Relaxed structures: In0.3125Ga0.6875As/Al0.625Ga0.375As0.75Sb0.25 on In0.25Al0.75As(001)

Each layer is strained to the substrate's lattice, and an alloy is one quasirandom cell.

A superlattice of the two layers (Al17As43Ga22In9Sb5), relaxed in r2SCAN:
96
Lattice="8.1614 0 0 0 8.1614 0 0 0 34.7946" pbc="T T T"
Ga 4.024 4.106 0.745
In 0.029 8.143 0.741
In 4.054 8.149 0.699
In 0.054 4.097 0.787
As 6.017 4.17 2.179
As 2.142 4.08 2.343
As 6.111 8.074 2.265
As 2.055 0.007 2.38
In 6.102 2.063 3.711
Ga 2.062 6.118 3.741
Ga 6.098 6.103 3.677
Ga 2.066 2.047 3.763
As 4.108 6.122 5.123
As 8.134 6.108 5.088
As 0.08 2.048 5.206
As 4.004 2.038 5.243
Ga 8.156 4.113 6.54
Ga 8.154 8.125 6.547
Ga 4.086 4.116 6.55
Ga 4.087 8.125 6.556
As 2.039 4.18 7.889
As 2.05 8.059 7.913
As 6.107 0.001 7.974
As 6.121 4.08 7.951
In 2.059 2.054 9.386
Ga 6.101 2.055 9.38
Ga 2.055 6.104 9.363
Ga 6.105 6.108 9.362
As 0.009 6.123 10.698
As 8.059 2.031 10.821
As 4.071 6.04 10.784
As 4.18 2.133 10.907
Ga 4.097 4.128 12.34
In 8.15 4.12 12.345
In 0.009 8.115 12.365
In 4.08 8.126 12.36
As 2.135 4.083 13.837
As 6.027 4.197 13.846
As 6.123 8.043 13.94
As 2.047 0.002 13.987
Ga 2.064 2.093 15.304
In 6.106 2.059 15.34
Ga 2.062 6.072 15.3
Ga 6.101 6.1 15.378
As 0.03 6.075 16.725
As 0.117 2.078 16.795
As 3.969 2.062 16.83
As 4.051 6.095 16.76
Al 0.13 8.141 18.09
Al 3.95 8.142 18.121
Al 0.021 4.093 18.203
Al 4.062 4.094 18.203
Sb 6.123 0.006 19.568
As 2.046 4.097 19.598
As 6.117 4.077 19.588
As 2.036 8.142 19.637
Al 2.048 2.071 20.989
Al 2.049 6.088 21.017
Al 6.112 2.138 21.09
Ga 6.112 6.041 21.069
As 0.03 2.075 22.4
As 0.02 6.086 22.406
As 4.049 2.072 22.452
As 4.059 6.088 22.459
Al 0.087 8.16 23.728
Al 3.982 -0.001 23.809
Ga 0.01 4.083 23.835
Ga 4.067 4.082 23.911
Sb 6.155 0.001 25.271
As 1.996 4.08 25.26
As 6.164 4.079 25.279
As 1.994 8.155 25.255
Al 1.934 2.051 26.643
Ga 1.953 6.098 26.66
Ga 6.228 2.126 26.766
Ga 6.228 6.035 26.762
As 0.046 2.069 28.215
Sb 4.051 2.085 28.187
As 0.045 6.094 28.216
Sb 4.056 6.084 28.198
Al 0.085 0.001 29.59
Al 3.963 0.008 29.737
Al 0.029 4.079 29.665
Al 4.065 4.078 29.856
As 6.169 4.074 31.136
As 1.997 0.011 31.168
Sb 6.132 0.007 31.172
As 1.996 4.072 31.158
Al 2.03 6.103 32.536
Al 2.029 2.062 32.578
Ga 6.125 6.015 32.64
Al 6.124 2.162 32.669
As 0.039 6.098 33.94
As 0.022 2.061 33.976
As 4.051 2.161 34.016
As 4.036 6.011 33.978
